Relaxed structures from a DFT study of these cases:
- bis(ethylcyclopentadienyl)ruthenium adsorbed on a full inhibitor layer of butyltrihydroxysilane (bound by Si(nBu)(OH)3 + NH2* → SiC4H11O3* + NH3; 3.4 per nm²) on amorphous Si3N4 with 4.3 NH2 and 4.3 NH per nm²
- the reaction [C4H10O3Si]H* + Ru(EtCp)2 → [C4H10O3Si]Ru(EtCp)* + EtCpH (Ru(EtCp)2 = bis(ethylcyclopentadienyl)ruthenium) at a full inhibitor layer of butyltrihydroxysilane (bound by Si(nBu)(OH)3 + NH2* → SiC4H11O3* + NH3; 3.4 per nm²) on amorphous Si3N4 with 4.3 NH2 and 4.3 NH per nm²
- the reaction N-H* + Ru(EtCp)2 → N-Ru(EtCp)* + EtCpH (Ru(EtCp)2 = bis(ethylcyclopentadienyl)ruthenium) at a full inhibitor layer of butyltrihydroxysilane (bound by Si(nBu)(OH)3 + NH2* → SiC4H11O3* + NH3; 3.4 per nm²) on amorphous Si3N4 with 4.3 NH2 and 4.3 NH per nm²
- bis(ethylcyclopentadienyl)ruthenium adsorbed on a full inhibitor layer of butyltrihydroxysilane (bound by Si(nBu)(OH)3 + NH2* → SiC4H11O3* + NH3; 3.4 per nm²), less one molecule per cell, on amorphous Si3N4 with 4.3 NH2 and 4.3 NH per nm²
- the reaction [C4H10O3Si]H* + Ru(EtCp)2 → [C4H10O3Si]Ru(EtCp)* + EtCpH (Ru(EtCp)2 = bis(ethylcyclopentadienyl)ruthenium) at a full inhibitor layer of butyltrihydroxysilane (bound by Si(nBu)(OH)3 + NH2* → SiC4H11O3* + NH3; 3.4 per nm²), less one molecule per cell, on amorphous Si3N4 with 4.3 NH2 and 4.3 NH per nm²
- the reaction N-H* + Ru(EtCp)2 → N-Ru(EtCp)* + EtCpH (Ru(EtCp)2 = bis(ethylcyclopentadienyl)ruthenium) at a full inhibitor layer of butyltrihydroxysilane (bound by Si(nBu)(OH)3 + NH2* → SiC4H11O3* + NH3; 3.4 per nm²), less one molecule per cell, on amorphous Si3N4 with 4.3 NH2 and 4.3 NH per nm²

They can include metastable forms and reference structures, such as a clean host or a free molecule. Learned potentials proposed many of the starting structures, and made any amorphous part.

A slab (C26H73N43O9RuSi34), relaxed in r2SCAN+rVV10 with the first 39 atoms held:
186
Lattice="10.7284 0 0 0.5929 10.8538 0 0 0 32.5" pbc="T T F"
H 2.188 4.547 6
H 5.754 2.33 6.18
H 10.494 4.261 6.169
H 3.997 7.335 6.398
H 6.981 8.052 6.418
H 3.483 2.948 6.589
H 6.258 10.457 6.727
H 5.228 4.859 6.786
Si 1.007 4.577 6.898
H 1.956 8.568 7.009
H 10.335 1.802 7.179
N 3.734 6.919 7.282
Si 5.192 1.868 7.478
N 3.711 2.662 7.536
N 8.811 6.255 7.483
H 2.967 10.382 7.474
N 5.474 0.144 7.553
H 8.732 0.884 7.606
H 11.187 8.916 7.608
N 0.959 6.191 7.706
Si 7.428 7.49 7.714
N 8.138 0.096 7.828
Si 4.791 5.75 7.882
Si 2.231 7.385 7.867
N 10.335 8.554 8.019
N 1.193 3.546 8.275
Si 10.277 6.88 8.401
N 3.258 10.443 8.433
Si 10.619 2.415 8.501
N 6.178 6.616 8.522
Si 6.697 0.455 8.707
N 6.376 2.136 8.839
Si 2.889 3.427 8.774
Si 9.291 9.658 8.783
Si 8.696 4.95 8.914
N 7.897 8.588 8.904
N 9.094 3.269 8.985
N 3.942 4.813 9.137
N 2.371 7.853 9.543
Si 2.265 0.795 9.616
N 0.547 1.144 9.558
Si 3.482 9.259 9.633
Si 7.495 3.03 9.845
N 9.783 5.977 9.787
N 7.276 4.747 9.896
N 3.086 2.257 9.994
N 4.979 8.635 9.992
Si 6.63 8.937 10.02
Si 6.412 6.199 10.22
N 7.102 10.54 10.334
N 9.65 10.543 10.296
Si 3.925 5.071 10.825
N 3.409 10.555 10.82
Si 10.529 0.273 10.885
Si 1.987 7.052 11.092
N 5 6.267 11.231
N 6.933 7.64 11.161
N 2.303 5.326 11.281
Si 10.022 5.751 11.446
N 7.785 2.461 11.463
Si 8.432 10.348 11.491
Si 3.654 2.441 11.624
N 4.64 3.776 11.606
Si 4.797 7.937 11.626
N 0.97 9.68 11.592
N 0.399 7.042 11.725
N 10.49 4.103 11.774
N 3.069 7.974 12.145
N 4.725 1.259 12.257
N 10.48 1.348 12.265
Si 9.42 2.761 12.271
Si 1.408 4.234 12.332
N 8.985 8.85 12.275
Si 4.357 10.707 12.281
Si 10.646 8.555 12.366
H 5.1 3.996 12.489
N 8.714 6.048 12.512
Si 6.448 1.759 12.562
N 2.198 2.696 12.552
Si 7.927 7.539 12.555
N 5.197 9.276 12.672
Si 2.151 9.347 12.803
N 7.344 0.344 12.874
Si 1.258 1.407 13.222
H 8.556 5.36 13.241
H 6.054 9.369 13.192
N 2.906 10.823 13.33
N 6.214 2.877 13.821
O 1.269 4.908 13.813
H 3.262 6.874 13.823
H 8.017 10.72 13.775
N 9.073 3.184 13.919
N 0.866 8.751 13.85
O 7.13 7.691 13.962
H 6.998 3.401 14.182
H 9.902 3.577 14.357
H 8.768 2.408 14.5
H 5.472 2.769 14.498
H 1.015 7.965 14.473
O 3.305 6.443 14.696
O 0.893 1.775 14.778
H 10.997 9.91 14.965
Si 2.219 5.293 15.087
O 8.143 9.748 15.292
H 2.596 3.143 15.36
O 3.084 3.963 15.515
Si 7.462 8.274 15.476
H 3.067 10.574 15.55
H 5.51 4.936 15.648
H 9.037 9.97 15.616
O 10.71 10.588 15.65
H 8.153 4.325 15.837
H 6.472 0.959 15.941
H 10.946 6.387 15.91
H 5.328 9.288 15.936
Si 0.6 0.756 16.061
O 8.61 7.366 16.195
H 5.233 7.566 16.217
C 1.065 5.897 16.409
C 5.867 8.442 16.388
O 2.589 10.81 16.359
C 6.108 4.926 16.547
H 8.333 6.535 16.606
C 7.499 4.602 16.652
H 4.031 1.703 16.846
H 0.625 5.026 16.915
H 2.133 7.706 16.93
C 6.213 1.201 16.958
H 10.089 2.462 17.286
C 4.927 1.584 17.436
C 1.656 6.861 17.442
C 0.13 1.725 17.559
H 1.884 3.019 17.562
Ru 6.36 3.187 17.838
H 10.538 7.872 17.846
C 5.636 5.242 17.855
C 6.058 8.701 17.886
H 8.146 0.879 18.029
C 7.874 4.733 18.032
H 2.457 6.365 18.004
H 6.675 9.593 18.032
C 7.104 1.156 18.074
H 4.623 5.525 18.096
H 4.165 9.679 18.146
H 10.367 1.039 18.259
C 1.307 2.409 18.267
H 6.613 7.868 18.334
H 8.862 4.572 18.44
C 0.614 7.398 18.418
H 4.143 7.971 18.521
H 1.999 1.639 18.627
C 4.741 8.883 18.629
C 5.028 1.784 18.844
C 6.723 5.134 18.782
H 1.659 9.233 18.898
H 10.909 4.057 19.048
H 10.882 6.557 18.952
C 6.375 1.52 19.253
C 0.868 3.293 19.428
H 2.678 4.483 19.416
C 1.2 8.387 19.416
H 4.225 2.085 19.499
H 1.978 7.918 20.026
H 0.293 2.695 20.143
C 2.034 3.969 20.134
H 11.164 8.776 20.093
C 4.937 9.207 20.103
H 8.644 2.727 20.238
C 6.706 5.467 20.24
H 5.489 10.142 20.218
H 8.95 0.994 20.328
H 4.628 6.07 20.424
H 7.093 6.487 20.366
H 5.505 8.422 20.611
H 3.983 9.316 20.623
C 6.879 1.553 20.661
H 2.651 3.239 20.662
C 8.376 1.811 20.768
H 4.919 4.364 20.757
H 7.412 4.812 20.762
H 1.695 4.703 20.867
C 5.329 5.367 20.88
H 6.64 0.6 21.148
H 6.327 2.321 21.212
H 8.686 1.908 21.81
H 5.376 5.595 21.946

A slab (C26H73N43O9RuSi34), relaxed in r2SCAN+rVV10 with the first 39 atoms held:
186
Lattice="10.7284 0 0 0.5929 10.8538 0 0 0 32.5" pbc="T T F"
H 2.188 4.547 6
H 5.754 2.33 6.18
H 10.494 4.261 6.169
H 3.997 7.335 6.398
H 6.981 8.052 6.418
H 3.483 2.948 6.589
H 6.258 10.457 6.727
H 5.228 4.859 6.786
Si 1.007 4.577 6.898
H 1.956 8.568 7.009
H 10.335 1.802 7.179
N 3.734 6.919 7.282
Si 5.192 1.868 7.478
N 3.711 2.662 7.536
N 8.811 6.255 7.483
H 2.967 10.382 7.474
N 5.474 0.144 7.553
H 8.732 0.884 7.606
H 11.187 8.916 7.608
N 0.959 6.191 7.706
Si 7.428 7.49 7.714
N 8.138 0.096 7.828
Si 4.791 5.75 7.882
Si 2.231 7.385 7.867
N 10.335 8.554 8.019
N 1.193 3.546 8.275
Si 10.277 6.88 8.401
N 3.258 10.443 8.433
Si 10.619 2.415 8.501
N 6.178 6.616 8.522
Si 6.697 0.455 8.707
N 6.376 2.136 8.839
Si 2.889 3.427 8.774
Si 9.291 9.658 8.783
Si 8.696 4.95 8.914
N 7.897 8.588 8.904
N 9.094 3.269 8.985
N 3.942 4.813 9.137
N 2.371 7.853 9.543
Si 2.267 0.796 9.615
N 0.548 1.142 9.554
Si 3.484 9.26 9.63
Si 7.497 3.029 9.844
N 9.789 5.969 9.79
N 7.275 4.743 9.892
N 3.091 2.255 9.99
N 4.98 8.64 10.004
Si 6.639 8.929 10.034
Si 6.42 6.197 10.218
N 7.1 10.54 10.336
N 9.643 10.541 10.301
Si 3.922 5.078 10.824
N 3.416 10.554 10.819
Si 10.524 0.274 10.878
Si 1.972 7.048 11.091
N 6.977 7.613 11.132
N 5.002 6.272 11.228
N 2.296 5.327 11.281
N 7.791 2.466 11.461
Si 10.014 5.753 11.455
Si 8.423 10.361 11.504
Si 3.657 2.446 11.619
N 4.635 3.785 11.606
Si 4.76 7.932 11.615
N 0.971 9.682 11.581
N 0.387 7.049 11.726
N 10.493 4.116 11.817
N 3.054 7.959 12.152
N 4.731 1.269 12.256
N 10.481 1.347 12.257
Si 9.418 2.759 12.282
N 8.972 8.865 12.302
Si 4.378 10.709 12.268
Si 1.416 4.239 12.352
Si 10.635 8.565 12.363
N 2.194 2.69 12.534
H 5.1 4.01 12.484
N 8.713 6.054 12.525
Si 6.453 1.777 12.57
Si 7.914 7.542 12.557
N 5.25 9.281 12.61
Si 2.151 9.35 12.791
N 7.374 0.383 12.889
Si 1.261 1.402 13.202
H 8.568 5.374 13.263
N 2.923 10.816 13.327
H 5.693 9.157 13.507
N 6.206 2.895 13.823
H 3.37 6.752 13.791
N 0.865 8.766 13.84
H 7.948 10.709 13.763
N 9.061 3.157 13.933
O 1.359 4.892 13.862
O 7.104 7.656 13.966
H 6.976 3.426 14.2
H 5.387 2.889 14.414
H 9.892 3.525 14.386
H 8.736 2.372 14.491
H 1.004 7.984 14.471
O 3.569 6.218 14.582
O 0.897 1.779 14.756
H 10.951 9.929 14.896
Si 2.489 5.082 15.036
H 2.798 2.898 15.152
O 3.346 3.689 15.229
O 8.061 9.716 15.335
Si 7.404 8.232 15.49
H 3.005 10.59 15.512
H 8.978 9.942 15.579
O 10.64 10.623 15.559
H 5.924 1.038 15.83
H 5.624 4.865 15.79
H 5.212 9.188 15.852
Si 0.54 0.757 16.017
H 8.247 4.218 15.983
H 5.174 7.456 16.074
H 11.058 7.156 16.185
O 8.519 7.319 16.254
C 5.757 8.352 16.318
O 2.513 10.784 16.325
C 1.677 5.522 16.644
H 8.234 6.467 16.612
H 1.978 7.666 16.577
C 6.205 4.813 16.699
C 7.593 4.473 16.805
H 0.852 4.816 16.811
C 1.183 6.957 16.842
C 5.96 1.151 16.901
H 10.124 2.547 17.217
H 8.095 0.673 17.362
H 3.86 1.684 17.44
H 2.415 5.285 17.423
C 10.792 1.727 17.514
H 1.952 2.798 17.615
C 7.117 0.964 17.714
C 4.872 1.492 17.755
C 5.793 8.569 17.834
Ru 6.432 3.021 17.922
H 10.256 8.979 17.873
H 3.805 9.372 17.946
C 5.724 5.088 18.014
H 6.306 9.508 18.066
H 10.191 1.086 18.169
C 7.957 4.55 18.191
H 3.895 7.644 18.22
C 1.273 2.262 18.29
H 4.716 5.384 18.261
C 0.741 7.232 18.277
H 6.378 7.77 18.306
H 1.21 9.343 18.278
C 4.396 8.596 18.443
H 10.617 6.584 18.517
C 11.094 8.689 18.512
H 8.937 4.362 18.605
H 1.85 1.413 18.675
C 6.803 4.933 18.944
H 0.416 4.082 19.04
H 1.552 6.942 18.958
C 6.756 1.196 19.08
C 5.362 1.518 19.096
C 0.911 3.191 19.441
H 2.9 4.036 19.581
H 10.806 8.864 19.551
C 4.408 8.837 19.946
H 8.665 1.259 20.004
H 4.779 1.734 19.979
H 8.451 9.712 19.987
H 0.182 2.699 20.095
C 2.138 3.609 20.239
H 4.843 9.814 20.173
C 7.636 0.999 20.27
C 6.79 5.23 20.409
H 3.4 8.813 20.366
H 7.079 6.28 20.549
H 5.006 8.082 20.465
H 2.589 2.748 20.74
H 4.664 5.604 20.655
C 8.173 10.41 20.779
H 7.571 4.634 20.892
H 5.148 3.941 20.976
H 1.898 4.352 21.002
H 7.335 1.688 21.066
C 5.45 4.983 21.089
H 7.164 10.153 21.106
H 8.853 10.262 21.621
H 5.504 5.218 22.153

A slab (C12H55N43O9Si34), relaxed in r2SCAN+rVV10 with the first 39 atoms held:
153
Lattice="10.7284 0 0 0.5929 10.8538 0 0 0 27.5" pbc="T T F"
H 2.188 4.547 6
H 5.754 2.33 6.18
H 10.494 4.261 6.169
H 3.997 7.335 6.398
H 6.981 8.052 6.417
H 3.483 2.948 6.589
H 6.258 10.457 6.727
H 5.228 4.859 6.786
Si 1.007 4.577 6.898
H 1.956 8.568 7.009
H 10.335 1.802 7.178
N 3.734 6.919 7.282
Si 5.192 1.868 7.478
N 3.711 2.662 7.536
N 8.811 6.255 7.483
H 2.967 10.382 7.474
N 5.474 0.144 7.553
H 8.732 0.884 7.605
H 11.187 8.916 7.608
N 0.959 6.191 7.706
Si 7.428 7.49 7.714
N 8.138 0.096 7.828
Si 4.791 5.75 7.882
Si 2.231 7.385 7.867
N 10.335 8.554 8.019
N 1.193 3.546 8.275
Si 10.277 6.88 8.401
N 3.258 10.443 8.433
Si 10.619 2.415 8.501
N 6.178 6.616 8.522
Si 6.697 0.455 8.707
N 6.376 2.136 8.839
Si 2.889 3.427 8.774
Si 9.291 9.658 8.783
Si 8.696 4.95 8.914
N 7.897 8.588 8.904
N 9.094 3.269 8.985
N 3.942 4.813 9.137
N 2.371 7.853 9.543
Si 2.267 0.796 9.616
N 0.548 1.144 9.556
Si 3.484 9.26 9.63
Si 7.496 3.028 9.848
N 9.791 5.966 9.788
N 7.276 4.744 9.895
N 3.093 2.256 9.99
N 4.979 8.636 9.998
Si 6.636 8.932 10.03
Si 6.417 6.197 10.216
N 7.098 10.54 10.336
N 9.641 10.544 10.301
Si 3.92 5.078 10.823
N 3.418 10.554 10.818
Si 10.521 0.279 10.88
Si 1.974 7.049 11.089
N 6.971 7.617 11.131
N 5.001 6.271 11.226
N 2.296 5.328 11.282
N 7.787 2.466 11.469
Si 10.021 5.752 11.453
Si 8.421 10.363 11.504
Si 3.654 2.444 11.622
N 4.633 3.786 11.611
Si 4.765 7.933 11.614
N 0.97 9.685 11.577
N 0.388 7.051 11.722
N 10.497 4.117 11.824
N 3.055 7.964 12.146
N 4.728 1.269 12.257
N 10.473 1.35 12.261
Si 9.415 2.764 12.289
N 8.974 8.866 12.302
Si 4.375 10.711 12.272
Si 1.419 4.239 12.359
Si 10.638 8.566 12.358
N 2.19 2.686 12.533
H 5.072 4.028 12.496
N 8.72 6.056 12.522
Si 7.921 7.541 12.545
Si 6.444 1.776 12.584
N 5.241 9.282 12.612
Si 2.15 9.352 12.789
N 7.363 0.375 12.893
Si 1.257 1.401 13.207
H 8.54 5.346 13.223
N 2.919 10.817 13.325
H 5.794 9.196 13.449
H 3.378 6.762 13.74
N 0.863 8.767 13.833
H 7.932 10.715 13.771
N 6.206 2.859 13.865
N 9.046 3.185 13.934
O 1.383 4.884 13.872
O 7.102 7.663 13.948
H 6.939 3.471 14.187
H 5.342 2.929 14.384
H 9.884 3.522 14.399
H 8.682 2.416 14.49
O 3.627 6.198 14.495
H 0.997 7.997 14.479
O 0.882 1.763 14.76
H 10.875 9.937 14.852
Si 2.557 5.08 15.007
H 2.877 2.898 15.223
O 3.426 3.691 15.187
Si 7.395 8.17 15.493
O 7.944 9.701 15.486
H 2.934 10.557 15.496
O 10.548 10.637 15.496
H 8.877 9.958 15.628
H 5.068 8.741 15.803
Si 0.471 0.726 15.995
H 8.476 6.297 16.14
H 0.389 7.103 16.146
H 5.356 7.083 16.209
O 8.583 7.25 16.153
C 5.766 8.089 16.35
O 2.41 10.695 16.3
H 2.009 7.682 16.549
C 1.799 5.529 16.636
C 1.243 6.943 16.815
H 1.018 4.79 16.864
H 10.083 2.532 17.17
H 2.582 5.354 17.387
C 10.715 1.692 17.488
H 1.876 2.756 17.645
C 5.762 8.471 17.831
H 10.238 8.905 17.774
H 3.693 9.037 17.87
H 6.15 9.489 17.954
H 10.077 1.066 18.122
C 0.773 7.212 18.242
C 1.182 2.213 18.298
H 3.987 7.365 18.309
H 1.149 9.341 18.268
H 6.444 7.817 18.387
C 4.365 8.386 18.439
H 10.68 6.525 18.479
C 11.052 8.65 18.457
H 1.752 1.362 18.685
H 1.587 6.967 18.935
H 10.919 3.963 19.052
C 0.771 3.122 19.449
H 10.699 8.811 19.478
H 2.637 4.214 19.59
C 4.326 8.768 19.911
H 10.822 2.572 20.113
H 4.685 9.79 20.058
C 1.961 3.65 20.237
H 3.31 8.711 20.31
H 4.957 8.107 20.511
H 2.534 2.831 20.678
H 1.646 4.311 21.046

A slab (C12H55N43O9Si34), relaxed in r2SCAN+rVV10 with the first 39 atoms held:
153
Lattice="10.7284 0 0 0.5929 10.8538 0 0 0 27.5" pbc="T T F"
H 2.188 4.547 6
H 5.754 2.33 6.18
H 10.494 4.261 6.169
H 3.997 7.335 6.398
H 6.981 8.052 6.417
H 3.483 2.948 6.589
H 6.258 10.457 6.727
H 5.228 4.859 6.786
Si 1.007 4.577 6.898
H 1.956 8.568 7.009
H 10.335 1.802 7.178
N 3.734 6.919 7.282
Si 5.192 1.868 7.478
N 3.711 2.662 7.536
N 8.811 6.255 7.483
H 2.967 10.382 7.474
N 5.474 0.144 7.553
H 8.732 0.884 7.605
H 11.187 8.916 7.608
N 0.959 6.191 7.706
Si 7.428 7.49 7.714
N 8.138 0.096 7.828
Si 4.791 5.75 7.882
Si 2.231 7.385 7.867
N 10.335 8.554 8.019
N 1.193 3.546 8.275
Si 10.277 6.88 8.401
N 3.258 10.443 8.433
Si 10.619 2.415 8.501
N 6.178 6.616 8.522
Si 6.697 0.455 8.707
N 6.376 2.136 8.839
Si 2.889 3.427 8.774
Si 9.291 9.658 8.783
Si 8.696 4.95 8.914
N 7.897 8.588 8.904
N 9.094 3.269 8.985
N 3.942 4.813 9.137
N 2.371 7.853 9.543
Si 2.27 0.797 9.62
N 0.55 1.147 9.563
Si 3.483 9.263 9.631
N 9.794 5.967 9.784
Si 7.495 3.024 9.851
N 7.28 4.744 9.906
N 3.092 2.259 9.995
N 4.979 8.638 10.005
Si 6.635 8.93 10.03
Si 6.41 6.194 10.211
N 7.102 10.537 10.337
N 9.65 10.543 10.3
Si 3.92 5.074 10.827
N 3.426 10.554 10.816
Si 10.525 0.284 10.891
Si 1.975 7.046 11.09
N 6.978 7.605 11.118
N 4.998 6.275 11.223
N 2.295 5.325 11.278
Si 10.035 5.746 11.443
N 7.783 2.454 11.468
Si 8.427 10.361 11.496
Si 3.657 2.439 11.629
N 4.635 3.784 11.619
Si 4.747 7.934 11.616
N 0.973 9.691 11.598
N 0.389 7.051 11.725
N 10.507 4.109 11.789
N 3.047 7.964 12.154
N 4.733 1.259 12.255
N 10.472 1.35 12.275
Si 9.42 2.769 12.29
N 8.984 8.858 12.284
Si 4.371 10.703 12.281
Si 1.421 4.228 12.353
Si 10.647 8.568 12.359
N 2.197 2.68 12.55
H 5.054 4.033 12.512
N 8.752 6.061 12.543
Si 7.923 7.544 12.517
Si 6.447 1.768 12.593
N 5.254 9.27 12.617
Si 2.148 9.352 12.817
N 7.373 0.364 12.894
H 8.339 5.254 13.004
Si 1.263 1.39 13.232
N 2.917 10.816 13.322
H 5.674 9.132 13.526
H 3.457 6.725 13.688
H 7.992 10.71 13.77
N 6.194 2.839 13.881
N 9.029 3.272 13.892
O 1.355 4.89 13.858
N 0.855 8.742 13.864
O 7.17 7.687 13.968
H 6.934 3.41 14.258
H 9.822 3.747 14.314
O 3.728 6.049 14.334
H 5.336 2.861 14.414
H 0.996 7.898 14.414
H 8.763 2.526 14.535
H 9.314 6.217 14.622
O 0.858 1.766 14.766
Si 2.529 5.152 14.988
H 9.626 9.281 15.024
H 2.669 2.979 15.394
O 3.264 3.738 15.387
O 9.162 6.698 15.448
Si 7.99 7.842 15.399
O 8.75 9.317 15.441
H 1.093 9.795 15.441
O 9.245 1.119 15.825
H 8.744 0.3 15.946
Si 0.142 1.051 16.073
H 0.752 6.395 16.13
O 1.197 10.355 16.237
C 1.723 5.989 16.438
H 2.801 7.871 16.376
H 6.185 6.847 16.639
C 6.838 7.71 16.822
H 6.177 8.584 16.854
C 2.552 7.092 17.108
H 0.675 3.102 17.229
H 1.477 5.223 17.185
H 9.29 3.95 17.393
H 3.515 6.689 17.444
C 0.7 2.047 17.526
H 1.763 1.812 17.659
H 0.877 8.144 17.935
H 8.264 6.693 18.09
H 8.637 1.705 18.225
C 7.578 7.545 18.157
H 2.867 9.628 18.215
C 1.831 7.735 18.286
H 8.206 8.424 18.344
C 9.063 3.797 18.451
H 8.033 4.124 18.607
C 10.696 1.867 18.864
C 9.242 2.343 18.874
C 2.651 8.839 18.939
H 9.715 4.462 19.027
H 1.588 6.959 19.022
H 5.98 6.489 19.127
H 10.731 0.813 19.16
C 6.638 7.34 19.338
H 3.601 8.449 19.315
H 5.986 8.214 19.433
H 0.516 2.418 19.637
H 2.123 9.292 19.779
H 8.852 2.212 19.888
H 8.025 6.221 20.57
C 7.386 7.104 20.643
H 8.027 7.955 20.885
H 6.701 6.954 21.479

A slab (C26H73N43O9RuSi34), relaxed in r2SCAN+rVV10 with the first 39 atoms held:
186
Lattice="10.7284 0 0 0.5929 10.8538 0 0 0 32.5" pbc="T T F"
H 2.188 4.547 6
H 5.754 2.33 6.18
H 10.494 4.261 6.169
H 3.997 7.335 6.398
H 6.981 8.052 6.418
H 3.483 2.948 6.589
H 6.258 10.457 6.727
H 5.228 4.859 6.786
Si 1.007 4.577 6.898
H 1.956 8.568 7.009
H 10.335 1.802 7.179
N 3.734 6.919 7.282
Si 5.192 1.868 7.478
N 3.711 2.662 7.536
N 8.811 6.255 7.483
H 2.967 10.382 7.474
N 5.474 0.144 7.553
H 8.732 0.884 7.606
H 11.187 8.916 7.608
N 0.959 6.191 7.706
Si 7.428 7.49 7.714
N 8.138 0.096 7.828
Si 4.791 5.75 7.882
Si 2.231 7.385 7.867
N 10.335 8.554 8.019
N 1.193 3.546 8.275
Si 10.277 6.88 8.401
N 3.258 10.443 8.433
Si 10.619 2.415 8.501
N 6.178 6.616 8.522
Si 6.697 0.455 8.707
N 6.376 2.136 8.839
Si 2.889 3.427 8.774
Si 9.291 9.658 8.783
Si 8.696 4.95 8.914
N 7.897 8.588 8.904
N 9.094 3.269 8.985
N 3.942 4.813 9.137
N 2.371 7.853 9.543
Si 2.28 0.799 9.619
N 0.563 1.153 9.551
Si 3.485 9.259 9.627
N 9.784 5.977 9.786
Si 7.489 3.025 9.864
N 7.28 4.748 9.905
N 3.1 2.263 10
N 4.981 8.633 10.004
Si 6.635 8.93 10.033
Si 6.414 6.197 10.218
N 7.097 10.539 10.33
N 9.646 10.576 10.277
Si 3.93 5.061 10.831
N 3.436 10.549 10.809
Si 10.527 0.297 10.867
Si 1.986 7.038 11.081
N 4.999 6.268 11.227
N 6.958 7.617 11.155
N 2.308 5.322 11.283
Si 10.032 5.754 11.442
N 7.767 2.48 11.492
N 0.989 9.694 11.532
Si 8.428 10.367 11.47
Si 3.661 2.436 11.639
N 4.649 3.78 11.648
Si 4.753 7.929 11.614
N 0.403 7.045 11.717
N 10.509 4.119 11.777
N 3.044 7.97 12.141
N 4.732 1.246 12.246
N 9.011 8.857 12.201
N 10.47 1.356 12.252
Si 9.418 2.778 12.27
Si 10.665 8.579 12.299
Si 4.376 10.697 12.272
Si 1.418 4.243 12.359
Si 7.944 7.577 12.538
N 2.202 2.699 12.561
H 5.012 4.037 12.565
N 8.753 6.079 12.553
N 5.239 9.258 12.632
Si 6.429 1.75 12.661
Si 2.145 9.376 12.775
N 7.338 0.313 12.872
H 8.397 5.277 13.071
Si 1.252 1.407 13.223
N 2.907 10.831 13.297
H 5.652 9.113 13.542
H 3.339 6.797 13.595
N 0.838 8.815 13.816
H 8.24 10.8 13.763
N 9.073 3.284 13.875
O 1.32 4.925 13.854
N 6.225 2.721 14.046
H 6.976 3.402 14.05
O 7.343 7.831 14.065
H 9.893 3.7 14.307
O 3.628 6.172 14.29
H 9.593 6.426 14.432
H 0.929 8.013 14.433
H 8.723 2.576 14.513
O 0.827 1.766 14.738
H 6.7 4.995 14.683
H 10.002 9.486 14.71
H 6.504 10.44 14.806
H 3.846 3.417 14.908
Si 2.484 5.228 14.985
H 3.463 0.709 15.109
O 9.608 7.007 15.21
O 9.13 9.579 15.163
Si 8.391 8.105 15.331
O 3.196 3.849 15.48
C 5.533 0.075 15.69
C 6.962 5.024 15.747
H 1.556 10.027 15.733
H 8.96 0.311 15.822
C 4.263 0.691 15.831
H 7.817 5.701 15.814
Ru 5.858 2.145 16.013
O 9.359 1.16 16.085
Si 0.261 1.231 16.179
H 8.356 3.317 16.316
H 0.67 6.217 16.338
H 5.194 6.321 16.294
H 2.317 8.082 16.289
C 7.357 3.72 16.389
C 1.729 6 16.501
O 1.499 10.614 16.498
C 5.799 5.469 16.566
C 6.278 0.28 16.909
H 1.627 2.959 17.041
H 3.536 7.087 17.009
C 2.456 7.256 16.997
C 7.692 8.045 17.035
C 4.229 1.278 17.143
H 7.869 10.787 17.118
H 7.298 7.048 17.22
H 6.845 8.72 17.175
H 1.762 5.236 17.288
H 3.408 1.848 17.547
C 0.748 2.467 17.469
H 10.699 3.244 17.503
C 6.58 3.553 17.546
C 5.585 4.633 17.604
H 9.799 8.135 17.606
C 5.421 0.937 17.842
C 8.818 8.343 18.049
H 8.831 9.409 18.288
H 3.025 9.632 18.282
H 9.223 0.772 18.45
H 6.917 3.018 18.42
H 3.852 5.539 18.426
H 8.277 5.593 18.425
C 2.031 7.715 18.388
H 1.01 8.106 18.352
H 3.977 3.817 18.723
C 4.557 4.746 18.677
H 9.99 5.896 18.722
H 1.674 1.087 18.868
C 1.074 2.004 18.901
C 2.974 8.769 18.951
C 8.984 6.045 19.125
H 2.003 6.845 19.057
H 3.985 8.364 19.056
C 5.703 1.125 19.294
C 8.705 7.529 19.337
H 10.94 10.534 19.257
C 9.736 0.577 19.394
H 6.772 1.292 19.449
H 1.704 2.767 19.372
H 5.177 2.007 19.67
H 6.381 9.851 19.722
C 10.598 1.763 19.808
H 9.986 2.674 19.841
H 7.706 7.664 19.767
H 2.651 9.119 19.935
C 5.179 5.032 20.047
H 5.719 5.982 20.029
H 4.794 10.569 19.989
H 8.979 0.353 20.15
H 8.911 5.489 20.063
H 9.415 7.929 20.069
C 5.866 10.742 20.088
H 5.891 4.256 20.334
H 0.237 1.603 20.827
H 4.412 5.09 20.821
H 5.508 0.009 21.146
